Relaxed crystal structures

LaIrSbH2 (P63/mmc), relaxed in r2SCAN:
{"group": "P6_3/mmc", "cell": {"a": 4.551, "c": 8.764}, "sites": [["La", "2a", 0, 0, 0], ["Ir", "2c", "1/3", "2/3", 0.25], ["Sb", "2d", "1/3", "2/3", 0.75], ["H", "4f", "1/3", "2/3", 0.0561]]}

Ti3SbH (P63/mmc), relaxed in r2SCAN:
{"group": "P6_3/mmc", "cell": {"a": 5.868, "c": 4.81}, "sites": [["Ti", "6h", 0.8353, 0.6706, 0.25], ["Sb", "2c", "1/3", "2/3", 0.25], ["H", "2a", 0, 0, 0]]}

Ti3Sb (P63/mmc), relaxed in r2SCAN:
{"group": "P6_3/mmc", "cell": {"a": 5.856, "c": 4.763}, "sites": [["Ti", "6h", 0.8367, 0.6734, 0.25], ["Sb", "2c", "1/3", "2/3", 0.25]]}

NbSb (Cmcm), relaxed in r2SCAN:
{"group": "Cmcm", "cell": {"a": 4.456, "b": 6.825, "c": 6.082}, "sites": [["Nb", "4a", 0, 0, 0], ["Sb", "4c", 0, 0.3569, 0.25]]}

Ti3Sb2Te (P63/mmc), relaxed in r2SCAN:
{"group": "P6_3/mmc", "cell": {"a": 4.027, "c": 19.117}, "sites": [["Ti", "2a", 0, 0, 0], ["Ti", "4e", 0, 0, 0.1646], ["Te", "2c", "1/3", "2/3", 0.25], ["Sb", "4f", "1/3", "2/3", 0.5814]]}

Ca5Sb (P63/mmc), relaxed in r2SCAN:
{"group": "P6_3/mmc", "cell": {"a": 4.353, "c": 32.713}, "sites": [["Sb", "2a", 0, 0, 0], ["Ca", "4f", "1/3", "2/3", 0.0511], ["Ca", "4f", "1/3", "2/3", 0.656], ["Ca", "2c", "1/3", "2/3", 0.25]]}

Ti8Sb (P63/mmc), relaxed in r2SCAN:
{"group": "P6_3/mmc", "cell": {"a": 4.684, "c": 16.852}, "sites": [["Ti", "2a", 0, 0, 0], ["Ti", "4e", 0, 0, 0.1673], ["Sb", "2c", "1/3", "2/3", 0.25], ["Ti", "2d", "1/3", "2/3", 0.75], ["Ti", "4f", "1/3", "2/3", 0.0868], ["Ti", "4f", "1/3", "2/3", 0.5732]]}

ZrTi2Sb3 (P63/mmc), relaxed in r2SCAN:
{"group": "P6_3/mmc", "cell": {"a": 4.086, "c": 19.229}, "sites": [["Zr", "2a", 0, 0, 0], ["Ti", "4e", 0, 0, 0.171], ["Sb", "2c", "1/3", "2/3", 0.25], ["Sb", "4f", "1/3", "2/3", 0.5909]]}

Zr3SbH (P63/mmc), relaxed in r2SCAN:
{"group": "P6_3/mmc", "cell": {"a": 6.245, "c": 5.271}, "sites": [["Zr", "6h", 0.8338, 0.6676, 0.25], ["Sb", "2c", "1/3", "2/3", 0.25], ["H", "2a", 0, 0, 0]]}
